Relaxed structures from a DFT study of In on As's site in InGaAs2 (P-4m2); In and Ga in alternate (001) planes (the real alloy is mostly random)

They can include metastable forms, forms that only their symmetry keeps from distorting, and reference structures, such as a clean host or a free molecule. Many lattices were held, and may come from another functional. Learned potentials proposed many of the starting structures, and made any amorphous part.

A supercell with the defect (107 As, 54 Ga and 55 In atoms), relaxed in r2SCAN:
216
Lattice="12.459 -12.459 0 12.459 12.459 0 0 0 17.7673" pbc="T T T"
In 8.323 -8.305 0.007
In 12.473 -8.303 0.007
In 16.598 -8.303 0.007
In 8.322 -4.165 0.02
In 20.749 -4.165 0.02
In 8.29 0.013 0.019
In 12.449 0.028 0.001
In 16.622 0.028 0.001
In 20.781 0.013 0.019
In 8.289 4.154 0.007
In 12.451 4.155 0
In 16.62 4.155 0
In 12.449 8.28 0.002
In 16.622 8.28 0.002
As 12.458 -10.452 1.525
As 12.454 -6.151 1.518
As 16.617 -6.151 1.518
As 4.154 2.007 1.525
As 8.347 -6.243 1.636
As 4.153 -2.098 1.595
As 8.306 -2.076 1.612
As 12.458 -2.051 1.595
As 16.613 -2.051 1.595
As 20.765 -2.076 1.612
As 8.267 2.092 1.634
As 12.446 2.094 1.621
As 16.625 2.094 1.621
As 20.803 2.092 1.634
As 8.265 6.216 1.636
As 12.445 6.214 1.622
As 16.625 6.214 1.622
As 12.459 10.361 1.595
Ga 14.535 -6.059 2.872
Ga 2.076 1.892 2.88
Ga 10.455 -10.392 2.957
Ga 6.255 -6.241 2.968
Ga 10.458 -6.225 2.957
Ga 18.613 -6.225 2.957
Ga 6.223 -2.089 2.957
Ga 10.388 -2.071 2.956
Ga 18.683 -2.071 2.956
Ga 14.535 -1.998 2.952
Ga 6.157 2.067 2.957
Ga 10.357 2.081 2.968
Ga 14.535 2.1 2.965
Ga 18.714 2.081 2.968
Ga 10.356 6.218 2.968
Ga 14.535 6.199 2.965
Ga 14.535 10.294 2.951
Ga 10.389 10.37 2.957
In 14.535 -8.308 4.027
As 10.657 -8.308 4.343
As 6.237 -4.161 4.318
As 10.395 -4.15 4.312
As 18.676 -4.15 4.312
As 14.535 -4.047 4.283
As 2.076 -0.117 4.287
As 6.217 -0.009 4.312
As 10.375 0.001 4.317
As 14.535 0.047 4.321
As 18.696 0.001 4.317
As 22.854 -0.009 4.312
As 5.955 4.151 4.343
As 10.295 4.151 4.336
As 14.535 4.15 4.334
As 18.776 4.15 4.336
As 10.375 8.298 4.318
As 14.535 8.251 4.321
In 8.468 -8.304 5.899
In 8.319 -4.151 5.918
In 20.751 -4.151 5.918
In 12.477 -4.127 5.905
In 16.593 -4.127 5.905
In 4.136 -0.027 5.906
In 8.292 -0.001 5.918
In 12.454 0.01 5.921
In 16.617 0.01 5.921
In 20.779 -0.001 5.918
In 8.144 4.155 5.899
In 12.417 4.153 5.912
In 16.654 4.153 5.912
In 12.455 8.295 5.921
In 16.616 8.296 5.921
In 12.476 12.432 5.906
In 12.677 -8.309 6.197
In 16.394 -8.309 6.197
As 8.331 -6.235 7.519
As 4.152 -2.089 7.534
As 8.306 -2.075 7.528
As 12.461 -2.064 7.533
As 16.61 -2.064 7.533
As 20.765 -2.075 7.528
As 8.279 2.084 7.518
As 12.452 2.086 7.526
As 16.619 2.086 7.526
As 20.792 2.084 7.518
As 8.281 6.224 7.519
As 12.452 6.221 7.527
As 16.619 6.221 7.527
As 12.46 10.37 7.534
As 12.47 -10.474 7.612
As 12.468 -6.141 7.608
As 16.603 -6.141 7.608
As 4.142 1.985 7.612
Ga 10.369 -6.212 8.918
Ga 18.702 -6.212 8.918
Ga 6.231 -2.092 8.883
Ga 10.381 -2.07 8.882
Ga 14.536 -2.061 8.889
Ga 18.69 -2.07 8.882
Ga 6.243 2.053 8.919
Ga 10.371 2.086 8.868
Ga 14.535 2.085 8.876
Ga 18.7 2.086 8.868
Ga 22.828 2.053 8.919
Ga 10.372 6.213 8.869
Ga 14.535 6.213 8.877
Ga 18.699 6.213 8.869
Ga 10.381 10.367 8.883
Ga 14.535 10.359 8.891
Ga 14.535 -6.175 8.966
Ga 2.077 2.012 8.972
As 10.39 -8.309 10.243
As 6.237 -4.172 10.228
As 10.374 0.012 10.226
As 14.535 0.016 10.236
As 18.696 0.012 10.226
As 6.222 4.15 10.243
As 10.375 4.149 10.233
As 14.535 4.15 10.239
As 18.695 4.149 10.233
As 10.375 8.287 10.228
As 14.535 8.283 10.238
As 14.535 -8.309 10.254
As 10.38 -4.133 10.255
As 14.536 -4.103 10.295
As 18.691 -4.133 10.255
As 2.076 -0.059 10.3
As 6.231 -0.026 10.255
As 22.84 -0.026 10.255
In 8.308 -8.305 11.844
In 8.302 -4.153 11.848
In 8.311 0.003 11.847
In 12.451 0.021 11.833
In 16.62 0.021 11.833
In 20.76 0.003 11.847
In 8.304 4.154 11.844
In 12.453 4.154 11.842
In 16.618 4.154 11.842
In 8.31 8.306 11.848
In 12.451 8.288 11.836
In 16.619 8.288 11.836
In 12.46 -8.305 11.861
In 12.445 -4.128 11.875
In 16.626 -4.128 11.876
In 4.168 -0.024 11.879
In 4.152 4.154 11.861
In 12.444 12.435 11.879
As 8.305 -2.075 13.439
As 20.766 -2.075 13.439
As 12.456 -10.387 13.458
As 8.306 -6.232 13.45
As 12.456 -6.222 13.457
As 16.615 -6.222 13.457
As 4.165 -2.111 13.463
As 12.447 -2.04 13.458
As 16.624 -2.04 13.458
As 4.156 2.072 13.458
As 8.306 2.08 13.45
As 12.454 2.085 13.456
As 16.617 2.085 13.456
As 20.765 2.081 13.45
As 8.306 6.227 13.45
As 12.454 6.223 13.456
As 16.617 6.223 13.456
As 12.447 10.348 13.463
Ga 10.379 -6.234 14.806
Ga 14.535 -6.224 14.806
Ga 6.247 -2.106 14.803
Ga 10.365 -2.052 14.799
Ga 18.706 -2.052 14.799
Ga 14.535 -2.049 14.794
Ga 2.076 2.065 14.807
Ga 6.233 2.072 14.806
Ga 10.376 2.08 14.809
Ga 14.535 2.08 14.806
Ga 18.695 2.08 14.809
Ga 22.838 2.072 14.806
Ga 6.233 6.225 14.806
Ga 10.375 6.219 14.81
Ga 14.536 6.218 14.806
Ga 18.696 6.219 14.81
Ga 14.536 10.349 14.799
Ga 10.364 10.353 14.803
As 10.354 -4.133 16.125
As 14.535 -4.126 16.129
As 18.717 -4.133 16.125
As 2.077 -0.03 16.133
As 6.256 -0.025 16.129
As 22.815 -0.025 16.129
As 10.393 -8.31 16.162
As 14.535 -8.308 16.151
As 6.246 -4.175 16.173
As 10.367 0.015 16.171
As 14.535 0.016 16.169
As 18.704 0.015 16.171
As 6.219 4.149 16.162
As 10.371 4.15 16.168
As 18.7 4.15 16.168
As 14.535 4.15 16.167
As 10.366 8.284 16.173
As 14.536 8.283 16.171
In 12.435 -4.089 17.7
In 16.635 -4.089 17.7
In 4.176 -0.056 17.705
In 12.436 12.403 17.705
